Relaxed structures: P-3m1 Er2O2Se(0001) on Fd-3m Si(111)

7 cells of Er2O2Se(0001) on 7 of Si(111), with [5-1-40] along [2-31]; the film is strained by +1.9% and +1.9% in the plane and −1.4% along its normal. The learned potential PET-MAD placed the film on the substrate, for up to three pairs of terminations. DFT then relaxed up to 6 Å on each side of the interface, with the rest of the substrate held and the rest of the film rigid, and the same atoms of each slab alone.

The interface (42 Er, 7 H, 42 O, 21 Se and 112 Si atoms), relaxed in r2SCAN+rVV10:
224
Lattice="-1.9202 9.9774 0 -7.6806 -6.6516 0 0 0 60.48" pbc="T T F"
H -5.749 -3.32 7.799
H -7.669 0.006 7.799
H -3.829 0.006 7.799
H -9.589 3.332 7.799
H -5.749 3.332 7.799
H -1.909 3.332 7.799
H -3.829 6.657 7.799
Si -5.752 -3.322 9.292
Si -7.672 0.004 9.292
Si -3.832 0.004 9.292
Si -9.592 3.33 9.292
Si -5.752 3.33 9.292
Si -1.911 3.33 9.292
Si -3.832 6.655 9.292
Si -7.673 -2.215 10.049
Si -3.833 -2.215 10.049
Si -5.753 1.111 10.049
Si -1.913 1.111 10.049
Si -7.673 4.437 10.049
Si -3.833 4.437 10.049
Si -1.912 7.763 10.049
Si -7.671 -2.214 12.398
Si -3.831 -2.214 12.398
Si -5.751 1.112 12.398
Si -1.911 1.112 12.398
Si -7.671 4.438 12.398
Si -3.831 4.438 12.398
Si -1.911 7.764 12.398
Si -7.671 -4.431 13.177
Si -5.751 -1.106 13.177
Si -1.911 -1.106 13.177
Si -7.671 2.22 13.177
Si -3.831 2.22 13.177
Si -5.751 5.546 13.177
Si -1.91 5.546 13.177
Si -7.681 -4.434 15.524
Si -5.76 -1.109 15.524
Si -1.92 -1.109 15.524
Si -7.681 2.217 15.524
Si -3.84 2.217 15.524
Si -5.76 5.543 15.524
Si -1.92 5.543 15.524
Si -5.76 -3.326 16.308
Si -7.681 0 16.308
Si -3.84 0 16.308
Si 0 0 16.308
Si -5.76 3.326 16.308
Si -1.92 3.326 16.308
Si -3.84 6.652 16.308
Si -5.76 -3.326 18.659
Si -7.681 0 18.659
Si -3.84 0 18.659
Si 0 0 18.659
Si -5.76 3.326 18.659
Si -1.92 3.326 18.659
Si -3.84 6.652 18.659
Si -7.681 -2.217 19.443
Si -3.84 -2.217 19.443
Si -5.76 1.109 19.443
Si -1.92 1.109 19.443
Si -7.681 4.434 19.443
Si -3.84 4.434 19.443
Si -1.92 7.76 19.443
Si -7.681 -2.217 21.795
Si -3.84 -2.217 21.795
Si -5.76 1.109 21.795
Si -1.92 1.109 21.795
Si -7.681 4.434 21.795
Si -3.84 4.434 21.795
Si -1.92 7.76 21.795
Si -7.681 -4.434 22.579
Si -5.76 -1.109 22.579
Si -1.92 -1.109 22.579
Si -7.681 2.217 22.579
Si -3.84 2.217 22.579
Si -5.76 5.543 22.579
Si -1.92 5.543 22.579
Si -7.681 -4.434 24.93
Si -5.76 -1.109 24.93
Si -1.92 -1.109 24.93
Si -7.681 2.217 24.93
Si -3.84 2.217 24.93
Si -5.76 5.543 24.93
Si -1.92 5.543 24.93
Si -5.76 -3.326 25.714
Si -7.681 0 25.714
Si -3.84 0 25.714
Si 0 0 25.714
Si -5.76 3.326 25.714
Si -1.92 3.326 25.714
Si -3.84 6.652 25.714
Si -3.843 6.649 28.041
Si -5.787 -3.321 28.086
Si -7.698 -0.015 28.07
Si -3.822 -0.01 28.073
Si -9.581 3.341 28.086
Si -5.762 3.341 28.071
Si -1.914 3.299 28.086
Si -3.84 -2.241 28.82
Si -5.763 1.105 28.769
Si -3.823 4.444 28.818
Si -1.94 7.764 28.816
Si -7.709 -2.217 28.913
Si -1.909 1.08 28.913
Si -7.663 4.454 28.914
Si -5.758 1.102 31.092
Si -3.887 -2.246 31.168
Si -3.794 4.399 31.165
Si -1.914 7.809 31.162
Si -7.654 -2.229 31.299
Si -1.921 1.127 31.301
Si -7.696 4.411 31.301
Si -1.978 -1.164 31.986
Si -5.725 -1.054 31.967
Si -7.645 2.151 31.965
Si -3.906 2.208 31.96
Si -5.686 5.508 31.987
Si -1.929 5.615 31.986
Si -7.678 -4.439 32.177
O -2.055 -1.337 33.708
O -5.498 5.525 33.71
O -2.04 5.769 33.708
O -6.386 -2.656 34.469
O -5.76 1.102 34.505
O -2.194 2.439 34.467
O -8.703 3.521 34.469
Er -5.653 -4.632 34.693
Er -1.179 0.548 34.695
Er -0.85 4.062 34.694
Er -3.84 6.645 34.709
Er -5.205 -0.931 34.828
Er -7.799 1.635 34.826
Er -4.279 2.6 34.825
Se -4.069 -2.994 36.628
Se -3.06 4.614 36.628
Se -2.474 8.335 36.629
Se -7.266 -0.631 36.692
Se -3.509 0.666 36.692
Se -6.509 3.269 36.692
Se -7.681 -4.441 36.777
Er -6.314 -2.697 38.617
Er -2.737 -1.285 38.621
Er -5.761 1.101 38.611
Er -2.196 2.521 38.617
Er -8.774 3.479 38.617
Er -5.207 4.914 38.621
Er -1.66 6.327 38.621
O -4.938 -0.958 39.153
O -1.373 0.468 39.153
O -7.956 1.418 39.153
O -4.39 2.843 39.153
O -0.824 4.269 39.153
O -7.407 5.219 39.153
O -3.841 6.644 39.153
O -6.311 -2.699 40.83
O -2.745 -1.273 40.83
O -5.762 1.102 40.83
O -2.196 2.528 40.83
O -8.779 3.478 40.83
O -5.213 4.903 40.83
O -1.647 6.328 40.83
Er -4.939 -0.957 41.368
Er -1.372 0.468 41.368
Er -7.956 1.419 41.368
Er -4.39 2.844 41.368
Er -0.824 4.269 41.368
Er -7.407 5.219 41.368
Er -3.841 6.645 41.368
Se -7.682 -4.442 43.302
Se -4.116 -3.017 43.302
Se -7.133 -0.641 43.302
Se -3.567 0.784 43.302
Se -6.585 3.16 43.302
Se -3.018 4.585 43.302
Se -2.47 8.386 43.302
Er -6.31 -2.7 45.236
Er -2.744 -1.274 45.236
Er -5.761 1.101 45.236
Er -2.195 2.526 45.236
Er -8.779 3.477 45.236
Er -5.213 4.902 45.236
Er -1.647 6.327 45.236
O -4.938 -0.958 45.774
O -1.373 0.468 45.774
O -7.956 1.418 45.774
O -4.39 2.843 45.774
O -0.824 4.269 45.774
O -7.407 5.219 45.774
O -3.841 6.644 45.774
O -6.311 -2.699 47.451
O -2.745 -1.273 47.451
O -5.762 1.102 47.451
O -2.196 2.528 47.451
O -8.779 3.478 47.451
O -5.213 4.903 47.451
O -1.647 6.328 47.451
Er -4.943 -0.959 48.023
Er -1.377 0.466 48.023
Er -7.96 1.417 48.023
Er -4.394 2.842 48.023
Er -0.828 4.267 48.023
Er -7.412 5.217 48.023
Er -3.846 6.643 48.023
Se -7.683 -4.442 50.008
Se -4.117 -3.016 50.008
Se -7.135 -0.641 50.008
Se -3.568 0.785 50.008
Se -6.586 3.16 50.008
Se -3.02 4.586 50.008
Se -2.471 8.386 50.008
Er -6.312 -2.703 51.994
Er -2.746 -1.277 51.994
Er -5.763 1.098 51.994
Er -2.197 2.523 51.994
Er -8.781 3.474 51.994
Er -5.215 4.899 51.994
Er -1.649 6.324 51.994
O -4.939 -0.96 52.551
O -1.373 0.466 52.551
O -7.957 1.416 52.551
O -4.391 2.841 52.551
O -0.825 4.266 52.551
O -7.408 5.217 52.551
O -3.842 6.642 52.551

The strained slab of P-3m1 Er2O2Se(0001) alone (42 Er, 42 O and 21 Se atoms), relaxed in r2SCAN+rVV10:
105
Lattice="-1.9202 9.9774 0 -7.6806 -6.6516 0 0 0 32" pbc="T T F"
O -6.311 -2.704 6.896
O -2.746 -1.279 6.896
O -5.763 1.096 6.896
O -2.197 2.522 6.896
O -8.781 3.472 6.896
O -5.215 4.897 6.896
O -1.649 6.322 6.896
Er -4.94 -0.962 7.44
Er -1.374 0.463 7.44
Er -7.958 1.413 7.44
Er -4.391 2.838 7.44
Er -0.826 4.264 7.44
Er -7.409 5.214 7.44
Er -3.843 6.64 7.44
Se -7.683 -4.447 9.376
Se -4.117 -3.021 9.376
Se -7.135 -0.646 9.376
Se -3.569 0.779 9.376
Se -6.586 3.155 9.376
Se -3.02 4.58 9.376
Se -2.471 8.381 9.376
Er -6.311 -2.705 11.315
Er -2.745 -1.279 11.315
Er -5.763 1.096 11.315
Er -2.197 2.522 11.315
Er -8.78 3.472 11.315
Er -5.214 4.897 11.315
Er -1.648 6.322 11.315
O -4.94 -0.963 11.854
O -1.374 0.462 11.854
O -7.957 1.413 11.854
O -4.391 2.838 11.854
O -0.825 4.263 11.854
O -7.409 5.213 11.854
O -3.843 6.639 11.854
O -6.312 -2.704 13.53
O -2.746 -1.279 13.53
O -5.763 1.097 13.53
O -2.197 2.522 13.53
O -8.781 3.473 13.53
O -5.215 4.898 13.53
O -1.649 6.323 13.53
Er -4.94 -0.962 14.069
Er -1.374 0.463 14.069
Er -7.957 1.413 14.069
Er -4.391 2.839 14.069
Er -0.825 4.264 14.069
Er -7.409 5.214 14.069
Er -3.843 6.64 14.069
Se -7.683 -4.447 16.003
Se -4.117 -3.022 16.003
Se -7.135 -0.646 16.003
Se -3.569 0.779 16.003
Se -6.586 3.155 16.003
Se -3.02 4.58 16.003
Se -2.471 8.381 16.003
Er -6.311 -2.705 17.937
Er -2.745 -1.28 17.937
Er -5.763 1.096 17.937
Er -2.197 2.521 17.937
Er -8.78 3.472 17.937
Er -5.214 4.897 17.937
Er -1.648 6.322 17.937
O -4.94 -0.963 18.475
O -1.374 0.462 18.475
O -7.957 1.413 18.475
O -4.391 2.838 18.475
O -0.825 4.263 18.475
O -7.409 5.213 18.475
O -3.843 6.639 18.475
O -6.312 -2.704 20.152
O -2.746 -1.279 20.152
O -5.763 1.097 20.152
O -2.197 2.522 20.152
O -8.781 3.473 20.152
O -5.215 4.898 20.152
O -1.649 6.323 20.152
Er -4.944 -0.964 20.723
Er -1.378 0.461 20.723
Er -7.962 1.411 20.723
Er -4.396 2.837 20.723
Er -0.83 4.262 20.723
Er -7.413 5.212 20.723
Er -3.847 6.638 20.723
Se -7.685 -4.447 22.708
Se -4.119 -3.022 22.708
Se -7.136 -0.646 22.708
Se -3.57 0.779 22.708
Se -6.587 3.155 22.708
Se -3.021 4.58 22.708
Se -2.473 8.381 22.708
Er -6.314 -2.708 24.694
Er -2.748 -1.283 24.694
Er -5.765 1.093 24.694
Er -2.199 2.518 24.694
Er -8.782 3.469 24.694
Er -5.216 4.894 24.694
Er -1.65 6.319 24.694
O -4.941 -0.965 25.251
O -1.375 0.46 25.251
O -7.958 1.411 25.251
O -4.392 2.836 25.251
O -0.826 4.261 25.251
O -7.41 5.212 25.251
O -3.843 6.637 25.251
